Relaxed surfaces of YCsIr4Ge4 (P4/mmm)

Miller indices refer to the conventional cell with roughly a = 4.1 Å, c = 12.2 Å. A slab's termination, or an adsorbate's site, needn't be the most stable one. Unless it was free, the lattice is the bulk crystal's, which may come from another functional.

A (001) slab (2 Cs, 8 Ge, 8 Ir and 2 Y atoms), relaxed in r2SCAN+rVV10:
20
Lattice="5.8649 0 0 0 5.8649 0 0 0 28.5484" pbc="T T F"
Cs 2.932 0 8.438
Ge 0 0 10.47
Ge 2.932 2.932 10.47
Ir 1.458 1.474 11.814
Ir 4.407 1.474 11.814
Ir 1.458 4.391 11.814
Ir 4.407 4.391 11.814
Ge 2.932 0 13.02
Ge 0 2.932 13.057
Y 0 0 14.274
Y 2.932 2.932 14.274
Ge 2.932 0 15.491
Ge 0 2.932 15.528
Ir 1.474 1.458 16.735
Ir 4.391 1.458 16.735
Ir 1.474 4.407 16.735
Ir 4.391 4.407 16.735
Ge 0 0 18.078
Ge 2.932 2.932 18.078
Cs 0 2.932 20.111

A (112) slab (4 Cs, 16 Ge, 16 Ir and 4 Y atoms), relaxed in r2SCAN+rVV10:
40
Lattice="5.8649 0 0 0 13.508 0 0 0 26.2872" pbc="T T F"
Ge 0 3.081 8.181
Ge 0 11.191 8.377
Cs 2.932 5.644 8.643
Ir 1.65 1.63 9.087
Ir 4.215 1.63 9.087
Y 2.932 12.353 9.231
Ir 1.465 9.68 9.546
Ir 4.4 9.68 9.546
Ge 0 13.435 9.572
Ge 0 7.765 10.075
Ge 2.932 2.243 11.055
Ge 2.932 9.907 11.416
Ir 1.414 0.306 11.58
Ir 4.451 0.306 11.58
Cs 0 4.292 11.697
Y 0 10.989 11.662
Ir 1.478 8.082 12.011
Ir 4.387 8.082 12.011
Ge 2.932 12.154 12.432
Ge 2.932 6.255 12.764
Ge 0 0.887 13.524
Ge 0 8.496 13.855
Ir 1.454 12.568 14.276
Ir 4.411 12.568 14.276
Cs 2.932 2.85 14.59
Y 2.932 9.661 14.625
Ir 1.518 6.836 14.707
Ir 4.347 6.836 14.707
Ge 0 10.743 14.871
Ge 0 4.899 15.232
Ge 2.932 12.884 16.213
Ge 2.932 7.215 16.715
Ir 1.468 10.97 16.741
Ir 4.397 10.97 16.741
Y 0 8.297 17.056
Ir 1.282 5.512 17.2
Ir 4.583 5.512 17.2
Cs 0 1.498 17.645
Ge 2.932 9.459 17.91
Ge 2.932 4.061 18.106

A (101) slab (3 Cs, 12 Ge, 12 Ir and 3 Y atoms), relaxed in r2SCAN+rVV10 with the first 12 atoms held:
30
Lattice="4.1471 0 0 0 12.8557 0 0 0 28.2142" pbc="T T F"
Ge 0 6.582 12.115
Ir 0 0.324 12.173
Ir 2.074 7.849 12.547
Cs 2.074 3.752 13.342
Y 0 10.18 13.342
Ir 2.074 12.511 14.136
Ir 0 7.18 14.51
Ge 0 0.922 14.568
Ge 2.074 8.34 14.905
Ge 2.074 10.682 15.704
Ge 0 5.244 16.041
Ir 0 11.842 16.099
Ge 0 8.987 7.862
Ir 2.074 9.304 8.738
Cs 2.074 5.411 9.193
Y 0 11.75 9.352
Ge 0 1.981 10.073
Ir 2.074 0.867 10.216
Ir 0 8.613 10.608
Ge 2.074 9.703 11.062
Ge 2.074 12.013 11.83
Ir 2.074 6.52 16.486
Y 0 8.713 17.556
Cs 2.074 2.496 17.655
Ir 2.074 11.078 18.058
Ir 0 5.967 18.311
Ge 0 12.36 18.476
Ge 2.074 6.796 19.103
Ir 0 10.381 19.813
Ge 2.074 9.229 19.928

A (113) slab (10 Cs, 40 Ge, 40 Ir and 10 Y atoms), relaxed in r2SCAN+rVV10:
100
Lattice="11.7299 0 0 2.9325 15.0154 0 0 0 28.2622" pbc="T T F"
Cs 11.73 5.879 6.75
Ge 2.971 9.087 8.34
Ge 8.759 9.086 8.341
Ge 2.931 14.331 9.133
Ge 8.799 14.319 9.137
Ir 1.53 7.386 9.282
Ir 4.389 7.367 9.285
Ir 7.341 7.365 9.285
Ir 10.2 7.384 9.281
Y 5.864 10.033 9.428
Y 11.731 10.028 9.449
Ge 2.949 5.401 9.541
Ge 8.781 5.4 9.541
Ir 4.575 12.763 9.827
Ir 7.15 12.757 9.827
Ir 10.447 12.752 9.818
Ir 13.017 12.758 9.819
Ge 2.933 10.994 10.02
Ge 8.797 10.992 10.019
Cs 2.952 1.607 10.119
Cs 8.778 1.606 10.12
Ge 5.865 7.226 11.142
Ge 11.73 7.229 11.109
Ir 4.398 5.349 11.52
Ir 7.332 5.349 11.52
Ir 1.469 5.36 11.511
Ir 10.261 5.36 11.511
Y 2.948 8.234 11.638
Y 8.782 8.234 11.638
Ge 5.865 3.388 11.838
Ge 11.73 3.392 11.818
Ge 5.864 13.014 11.869
Ge 11.731 13.01 11.865
Ir 4.351 11.02 12.056
Ir 7.379 11.019 12.055
Ir 10.215 11.019 12.055
Ir 13.245 11.02 12.056
Ge 5.865 9.231 12.595
Ge 11.73 9.225 12.578
Cs 2.932 14.864 12.841
Cs 8.798 14.858 12.847
Ge 2.932 5.425 13.428
Ge 8.798 5.425 13.428
Ir 1.481 3.537 13.778
Ir 4.383 3.539 13.794
Ir 7.347 3.539 13.794
Ir 10.249 3.537 13.778
Y 5.865 6.423 14.144
Y 11.73 6.427 14.118
Ge 2.933 11.25 14.066
Ge 8.797 11.249 14.065
Ge 2.932 1.6 14.196
Ge 8.798 1.6 14.197
Ir 4.384 9.313 14.485
Ir 7.346 9.313 14.485
Ir 10.248 9.311 14.468
Ir 13.212 9.311 14.468
Ge 2.933 7.425 14.834
Ge 8.796 7.425 14.834
Cs 5.866 13.001 15.421
Cs 11.729 13.007 15.415
Ge 5.865 3.625 15.685
Ge 11.73 3.618 15.668
Ir 1.514 1.83 16.206
Ir 4.35 1.83 16.207
Ir 7.38 1.83 16.207
Ir 10.216 1.83 16.207
Ge 5.865 9.457 16.444
Ge 11.73 9.462 16.424
Ge 2.934 14.851 16.393
Ge 8.796 14.855 16.397
Y 2.917 4.616 16.624
Y 8.812 4.616 16.624
Ir 1.467 7.5 16.742
Ir 10.263 7.501 16.742
Ir 4.396 7.49 16.751
Ir 7.334 7.49 16.751
Ge 11.73 5.624 17.121
Ge 5.865 5.621 17.153
Cs 2.913 11.243 18.143
Cs 8.817 11.244 18.142
Ge 2.932 1.856 18.242
Ge 8.798 1.858 18.243
Ir 1.29 0.087 18.435
Ir 4.577 0.092 18.444
Ir 7.148 0.098 18.444
Ir 10.445 0.093 18.435
Ge 2.916 7.449 18.721
Ge 8.814 7.45 18.721
Y 5.864 2.822 18.813
Y 11.731 2.817 18.834
Ir 1.476 5.483 18.978
Ir 4.335 5.464 18.981
Ir 7.395 5.465 18.981
Ir 10.254 5.484 18.978
Ge 5.866 13.534 19.129
Ge 11.728 13.546 19.126
Ge 2.894 3.762 19.923
Ge 8.836 3.764 19.921
Cs 5.864 6.971 21.512

A (213) slab (7 Cs, 28 Ge, 28 Ir and 7 Y atoms), relaxed in r2SCAN+rVV10:
70
Lattice="9.2733 0 0 -1.8547 13.3801 0 0 0 27.8257" pbc="T T F"
Cs 1.109 7.93 8.424
Ir -0.5 12.258 8.367
Ge 6.492 12.85 8.352
Ge 3.692 10.874 8.679
Ge 4.688 3.074 8.794
Ge 7.412 5.147 8.783
Ir 0.17 3.896 8.898
Y 1.885 1.432 8.965
Ir 1.885 12.228 9.271
Ir 2.795 4.29 9.681
Ir 4.712 12.682 9.881
Ge 4.724 0.853 10.178
Y 7.53 2.26 10.206
Cs 6.507 8.891 10.166
Ir 5.581 4.817 10.294
Ge 3.714 6.396 10.581
Ge 0.04 11.406 10.582
Ir 7.417 13.07 10.703
Ge 0.942 3.729 11.086
Ir 8.318 5.234 11.141
Ir 2.866 0.076 11.664
Ge 0.953 1.461 12.026
Y 3.778 3.066 12.098
Ir 1.86 5.714 12.056
Ge 5.567 12.226 12.123
Ge -0.023 7.264 12.244
Cs 2.804 9.723 12.184
Ir 5.561 0.431 12.452
Ge 6.47 4.547 12.526
Ir 4.629 6.064 12.849
Ir 8.34 0.802 13.309
Ge 6.491 2.328 13.569
Ir 7.376 6.49 13.611
Y 0 3.856 13.913
Ge 5.524 8.093 13.917
Cs -0.927 10.546 13.913
Ge 1.894 12.999 13.909
Ir 1.897 1.222 14.215
Ge 2.782 5.384 14.257
Ir 0.934 6.91 14.517
Ir 4.645 1.649 14.977
Ge 2.803 3.166 15.3
Ir 3.712 7.282 15.374
Ge 0.023 0.449 15.582
Cs 4.615 11.37 15.642
Y 5.495 4.647 15.728
Ge 1.852 8.866 15.703
Ir 7.413 1.998 15.769
Ge 8.32 6.252 15.8
Ir 6.407 7.636 16.161
Ir 0.956 2.478 16.685
Ge 8.331 3.984 16.739
Ir 0.002 8.023 17.123
Ge 5.56 1.317 17.245
Ge 7.379 9.686 17.244
Ir 3.692 2.895 17.532
Y 1.743 5.452 17.62
Ge 4.549 6.86 17.647
Cs 0.911 12.202 17.66
Ir 2.707 8.41 17.945
Ir 6.478 3.422 18.145
Ir 5.534 8.865 18.555
Ir -0.17 3.816 18.927
Y 7.388 6.281 18.86
Ge 1.861 2.566 19.043
Ge 4.585 4.639 19.031
Ge 3.726 10.219 19.147
Cs 6.309 13.163 19.402
Ge 0.926 8.242 19.474
Ir 7.919 8.835 19.459

A (314) slab (9 Cs, 36 Ge, 36 Ir and 9 Y atoms), relaxed in r2SCAN+rVV10:
90
Lattice="13.1144 0 0 -2.6229 13.2509 0 0 0 27.6777" pbc="T T F"
Ge 9.326 12.651 8.061
Ir -1.552 12.129 8.425
Ge 10.531 4.86 8.517
Cs 0.268 7.845 8.597
Ir -0.459 3.847 8.899
Y 1.321 1.46 9.167
Ge 2.588 10.991 9.28
Ge 5.169 13.198 9.33
Ge 4.007 3.262 9.39
Ir 7.451 12.748 9.434
Ge 6.515 5.433 9.707
Ir 0.657 12.235 9.664
Cs 9.169 8.511 9.814
Y 10.535 2.122 9.903
Ir 8.635 4.424 9.883
Ir 1.965 4.373 10.042
Ir 9.947 12.761 10.622
Ge 3.99 1.028 10.738
Ge -1.247 11.224 10.697
Ir 3.295 12.824 10.652
Ir 4.579 5.014 11.031
Ir 11.186 5.013 11.018
Y 6.655 2.584 11.131
Ge 2.63 6.493 11.116
Cs 5.247 9.134 11.123
Ge 0.017 3.617 11.178
Ge 7.894 11.88 11.665
Ir 8.496 0.043 11.758
Ir 2.066 0.067 11.966
Ge 0.043 1.329 12.071
Ge 9.207 4.199 12.156
Ir 7.188 5.534 12.163
Ge -1.316 7.092 12.225
Ir 0.661 5.654 12.298
Y 2.715 3.128 12.583
Cs 1.342 9.714 12.691
Ge 3.935 12.356 12.967
Ir 11.154 0.526 13.065
Ir 4.597 0.587 13.08
Ge 9.187 1.925 13.083
Ge 5.238 4.752 13.338
Ir 9.808 6.192 13.315
Ge 7.796 7.615 13.357
Ir 3.275 6.14 13.473
Y 11.803 3.634 13.839
Cs 10.492 10.26 13.839
Ir 7.216 1.129 14.204
Ge 5.254 2.516 14.34
Ge 0.073 12.905 14.321
Ir 0.684 1.076 14.362
Ge 1.305 5.343 14.595
Ir -0.662 6.742 14.613
Ir 5.895 6.681 14.597
Ge 3.934 8.163 14.711
Cs 6.527 10.806 14.987
Y 7.777 4.14 15.095
Ir 9.831 1.615 15.38
Ge 11.807 0.176 15.453
Ir 3.303 1.735 15.515
Ge 1.285 3.07 15.521
Ge 10.449 5.939 15.607
Ir 8.426 7.201 15.711
Ir 1.996 7.225 15.92
Ge -0.025 8.639 16.013
Ge 10.474 3.651 16.5
Y 3.837 4.684 16.547
Ge 7.862 0.775 16.562
Ir 5.913 2.254 16.646
Cs 2.621 11.385 16.555
Ir 12.42 2.256 16.659
Ge 6.501 6.241 16.94
Ir 4.573 7.696 17.025
Ge 9.116 9.295 16.981
Ir 11.037 7.758 17.056
Ir 8.526 2.895 17.636
Ir 1.856 2.844 17.795
Y -0.043 5.147 17.774
Cs -1.3 12.008 17.864
Ge 3.976 1.836 17.971
Ir 7.211 8.285 18.014
Ir 0.418 7.771 18.243
Ge 6.484 4.006 18.288
Ge 2.699 7.321 18.347
Ge 5.281 9.528 18.397
Y 9.17 5.809 18.511
Ir 10.95 3.421 18.778
Cs 7.601 12.674 19.081
Ge -0.039 2.408 19.161
Ir 9.421 8.391 19.253
Ge -1.458 7.868 19.617

A (214) slab (7 Cs, 28 Ge, 28 Ir and 7 Y atoms), relaxed in r2SCAN+rVV10 with the first 27 atoms held:
70
Lattice="9.2733 0 0 3.7093 14.2515 0 0 0 27.1631" pbc="T T F"
Ir 3.709 8.378 11.659
Ir 4.637 2.725 11.847
Ge 11.128 10.004 11.754
Ge 2.782 4.254 12.001
Y 5.564 5.793 12.149
Ge 8.346 7.332 12.297
Ge 9.273 1.581 12.544
Ir 6.491 8.861 12.451
Ir 7.419 3.208 12.639
Cs 10.201 13.401 12.941
Ir 9.273 9.343 13.242
Ge 7.419 10.969 13.337
Ir 10.201 3.69 13.431
Ge 8.346 5.219 13.585
Y 1.855 6.758 13.732
Ge 4.637 8.297 13.88
Ir 2.782 9.826 14.034
Ge 5.564 2.547 14.128
Ir 3.709 4.173 14.222
Cs 2.782 0.115 14.524
Ir 5.564 10.309 14.826
Ge 3.709 11.935 14.921
Ir 6.491 4.656 15.014
Ge 4.637 6.185 15.168
Y 7.419 7.724 15.316
Ge 10.201 9.263 15.464
Ir 8.346 10.791 15.618
Cs 3.373 8.598 7.131
Ge 9.253 7.426 8.523
Ge 0.908 1.772 8.718
Ir 1.908 6.029 8.67
Ir 3.182 1.139 8.771
Ge 6.624 5.361 8.757
Y 3.71 3.764 8.988
Ge 11.112 14.07 9.245
Ir 4.748 6.661 9.518
Cs 8.446 11.331 9.497
Ir 5.575 1.218 9.652
Ir 7.439 7.301 10.073
Y 9.339 4.705 10.235
Ge 5.577 8.9 10.15
Ir 8.399 1.745 10.264
Ge 6.54 3.32 10.356
Ge 2.762 6.363 10.805
Ir 10.172 7.875 10.839
Ir 1.844 2.246 11.014
Ge 3.728 0.557 11.062
Cs 4.629 12.403 11.177
Ge 1.88 3.546 15.726
Ir 9.265 5.091 15.791
Cs 8.36 1.122 16.355
Ge 9.268 12.947 16.431
Ir 11.15 11.245 16.464
Ir 2.82 5.661 16.634
Ge 10.2 7.138 16.582
Ge 6.443 10.161 17.104
Ir 4.588 11.729 17.204
Ge 7.409 4.6 17.323
Y 3.614 8.748 17.254
Ir 5.553 6.212 17.398
Ir 7.417 12.256 17.82
Ir 8.32 6.783 17.974
Cs 4.474 2.208 18.194
Ge 5.589 13.654 18.209
Y 9.265 9.702 18.428
Ge 6.45 8.113 18.682
Ir 9.809 12.314 18.718
Ir 10.99 7.271 18.754
Ge 12.093 11.748 18.756
Ge 3.751 6.048 18.961

A (101) slab (3 Cs, 12 Ge, 12 Ir and 3 Y atoms), relaxed in r2SCAN+rVV10:
30
Lattice="4.1471 0 0 0 12.8557 0 0 0 27.3581" pbc="T T F"
Ge 2.074 0.919 7.852
Ge 0 8.629 8.266
Ir 0 1.233 8.745
Ir 2.074 9.391 9.059
Cs 2.074 5.309 9.376
Y 0 11.447 9.466
Ir 2.074 1.02 10.558
Ir 0 8.624 10.913
Ge 0 2.23 10.988
Ge 2.074 9.734 11.391
Ge 2.074 12.084 12.156
Ge 0 6.607 12.347
Ir 0 0.355 12.58
Ir 2.074 7.813 12.837
Cs 2.074 3.752 13.679
Y 0 10.18 13.679
Ir 2.074 12.547 14.521
Ir 0 7.149 14.778
Ge 0 0.897 15.011
Ge 2.074 8.276 15.202
Ge 2.074 10.626 15.967
Ge 0 5.274 16.37
Ir 0 11.736 16.445
Ir 2.074 6.484 16.8
Y 0 8.913 17.892
Cs 2.074 2.195 17.982
Ir 2.074 10.969 18.299
Ir 0 6.271 18.613
Ge 0 11.731 19.093
Ge 2.074 6.585 19.506

A (201) slab (10 Cs, 40 Ge, 40 Ir and 10 Y atoms), relaxed in r2SCAN+rVV10 with the first 38 atoms held:
100
Lattice="8.2943 0 0 0 24.6875 0 0 0 26.6005" pbc="T T F"
Ge 2.074 0.175 11.464
Ge 6.221 0.175 11.464
Ir 0 1.382 11.67
Ir 4.147 1.382 11.67
Ir 2.074 13.726 11.67
Ir 6.221 13.726 11.67
Ge 0 15.046 11.895
Ge 4.147 15.046 11.895
Cs 2.074 4.953 12.278
Cs 6.221 4.953 12.278
Ge 0 19.547 12.662
Ge 4.147 19.547 12.662
Ir 0 8.523 12.887
Ir 4.147 8.523 12.887
Ir 2.074 20.867 12.887
Ir 6.221 20.867 12.887
Ge 2.074 9.731 13.092
Ge 6.221 9.731 13.092
Y 0 23.294 13.3
Y 4.147 23.294 13.3
Ge 2.074 12.17 13.508
Ge 6.221 12.17 13.508
Ir 2.074 1.034 13.714
Ir 6.221 1.034 13.714
Ir 0 13.378 13.714
Ir 4.147 13.378 13.714
Ge 0 2.354 13.939
Ge 4.147 2.354 13.939
Cs 2.074 16.948 14.322
Cs 6.221 16.948 14.322
Ge 0 6.855 14.706
Ge 4.147 6.855 14.706
Ir 2.074 8.175 14.931
Ir 6.221 8.175 14.931
Ir 0 20.519 14.931
Ir 4.147 20.519 14.931
Ge 2.074 21.726 15.137
Ge 6.221 21.726 15.137
Cs 2.074 5.843 7.94
Ge 0 21.213 8.078
Ge 4.147 21.213 8.078
Ge 2.074 10.463 8.733
Ge 6.221 10.46 8.709
Ir 2.074 21.667 8.9
Ir 6.221 21.67 8.9
Ir 0.001 9.336 9.003
Ir 4.146 9.336 9.003
Y 0.001 24.184 9.092
Y 4.146 24.184 9.092
Ge 2.074 12.982 9.164
Ge 6.221 12.979 9.155
Ge 4.15 2.668 9.344
Ge 8.291 2.668 9.344
Ir 2.074 1.6 9.618
Ir 6.221 1.598 9.625
Ir 4.149 13.949 9.779
Ir 8.292 13.949 9.779
Cs 2.074 17.84 9.873
Cs 6.221 17.841 9.869
Ge 4.156 7.587 10.64
Ge 8.285 7.587 10.64
Ir 2.074 8.917 10.835
Ir 6.221 8.935 10.828
Ir 0 21.301 10.844
Ir 4.147 21.301 10.844
Y 4.148 11.356 11.001
Y 8.293 11.356 11.001
Ge 2.074 22.454 11.124
Ge 6.221 22.454 11.124
Ge 2.074 24.135 15.476
Ge 6.221 24.135 15.477
Y 0.001 10.545 15.6
Y 4.146 10.545 15.6
Ir 0 0.6 15.756
Ir 4.147 0.6 15.756
Ir 2.074 12.965 15.773
Ir 6.221 12.984 15.766
Ge 0.009 14.313 15.96
Ge 4.138 14.313 15.96
Cs 2.074 4.06 16.731
Cs 6.221 4.061 16.728
Ir 0.002 7.952 16.821
Ir 4.145 7.952 16.821
Ir 2.074 20.303 16.976
Ir 6.221 20.301 16.982
Ge 0.003 19.233 17.256
Ge 4.144 19.233 17.256
Ge 2.074 8.922 17.445
Ge 6.221 8.919 17.437
Y 4.148 22.405 17.509
Y 8.293 22.405 17.509
Ir 4.148 12.565 17.597
Ir 8.293 12.565 17.597
Ir 2.074 0.231 17.7
Ir 6.221 0.234 17.7
Ge 2.074 11.44 17.892
Ge 6.221 11.438 17.868
Ge 0 0.688 18.522
Ge 4.147 0.688 18.522
Cs 6.221 16.057 18.66

A (113) slab (5 Cs, 20 Ge, 20 Ir and 5 Y atoms), relaxed in r2SCAN+rVV10 with the first 16 atoms held:
50
Lattice="5.8649 0 0 2.9325 15.0154 0 0 0 27.7988" pbc="T T F"
Ge 5.865 3.344 11.904
Ir 4.399 10.997 12.009
Ir 7.331 10.997 12.009
Ge 5.865 9.146 12.479
Cs 2.932 14.792 12.943
Ge 2.932 5.422 13.406
Ir 1.466 3.57 13.877
Ir 4.399 3.57 13.877
Ge 2.932 11.224 13.982
Y 5.865 6.425 14.131
Ge 2.932 1.626 14.28
Ir 4.399 9.279 14.386
Ir 7.331 9.279 14.386
Ge 2.932 7.427 14.856
Cs 5.865 13.074 15.319
Ge 5.865 3.704 15.783
Cs 5.865 4.944 7.384
Ge 2.933 9.104 8.214
Ge 2.932 14.326 9.126
Ir 1.535 7.378 9.228
Ir 4.33 7.378 9.228
Y 5.865 10.002 9.326
Ge 2.933 5.376 9.554
Ir 4.575 12.734 9.774
Ir 7.155 12.734 9.774
Ge 2.932 10.957 10.005
Cs 2.932 1.541 10.305
Ge 5.865 7.158 11.038
Ir 1.46 5.301 11.518
Ir 4.405 5.301 11.518
Y 2.932 8.205 11.604
Ge 5.865 13.015 11.806
Ir 1.51 1.898 16.285
Ir 4.355 1.898 16.285
Ge 5.865 9.506 16.35
Ge 2.933 14.91 16.467
Y 2.932 4.688 16.693
Ir 4.393 7.566 16.759
Ir 7.337 7.566 16.759
Ge 5.865 5.713 17.177
Cs 2.932 11.282 18.206
Ge 2.933 1.92 18.316
Ir 1.283 0.161 18.508
Ir 4.582 0.161 18.508
Ge 2.932 7.55 18.742
Y 5.865 2.914 18.887
Ir 1.486 5.593 19.018
Ir 4.379 5.593 19.018
Ge 5.865 13.584 19.115
Ge 2.932 3.893 19.91

A (211) slab (6 Cs, 24 Ge, 24 Ir and 6 Y atoms), relaxed in r2SCAN+rVV10:
60
Lattice="9.2733 0 0 -3.7093 12.3089 0 0 0 27.0081" pbc="T T F"
Ge 2.034 3.668 8.146
Ge 4.524 11.694 8.161
Ir 7.251 1.626 8.395
Cs 4.846 6.547 8.547
Ir 0.128 10.545 8.633
Y 1.869 0.232 8.867
Ge -1.834 9.363 9.233
Ir 0.254 2.722 9.306
Ge 5.009 2.154 9.362
Ir 2.771 10.682 9.409
Ge 7.409 3.871 9.759
Ir 5.575 10.618 10.126
Ge 0.963 12.055 10.216
Ir 2.965 3.136 10.297
Cs 0.84 6.869 10.332
Y 7.462 0.758 10.856
Ge 3.668 9.387 11.239
Ir -0.89 10.676 11.172
Ir 5.593 3.445 11.324
Ge 1.048 2.157 11.47
Ge 3.714 4.872 11.938
Ge -2.755 11.991 11.892
Ir -0.899 3.454 12.1
Ir 1.827 10.781 12.129
Cs 6.509 7.279 12.513
Y 3.758 1.193 12.601
Ir 4.631 10.932 12.951
Ir 1.869 3.731 13.075
Ge 6.51 2.515 13.31
Ge 0.003 9.668 13.282
Ge 6.472 0 13.698
Ge -0.003 5.156 13.726
Ir -1.869 11.093 13.933
Ir 4.642 3.892 14.057
Y -0.049 1.322 14.407
Cs 2.765 7.545 14.495
Ir 7.447 4.043 14.879
Ir 0.899 11.37 14.908
Ge 2.755 2.833 15.116
Ge 5.559 9.952 15.07
Ge 2.662 0.358 15.539
Ir 3.68 11.379 15.684
Ir 0.89 4.148 15.836
Ge 5.605 5.437 15.769
Y 5.52 1.757 16.152
Cs -0.84 7.955 16.676
Ir -2.965 11.688 16.711
Ge 8.31 2.769 16.792
Ir 3.699 4.206 16.882
Ge 1.864 10.953 17.249
Ge 7.974 0.361 17.646
Ir 6.502 4.142 17.599
Ir -0.254 12.101 17.702
Ge 1.834 5.461 17.775
Y 1.841 2.283 18.141
Ir -0.128 4.279 18.375
Cs 4.427 8.277 18.462
Ir 5.731 0.889 18.613
Ge 4.749 3.129 18.847
Ge -2.034 11.156 18.862
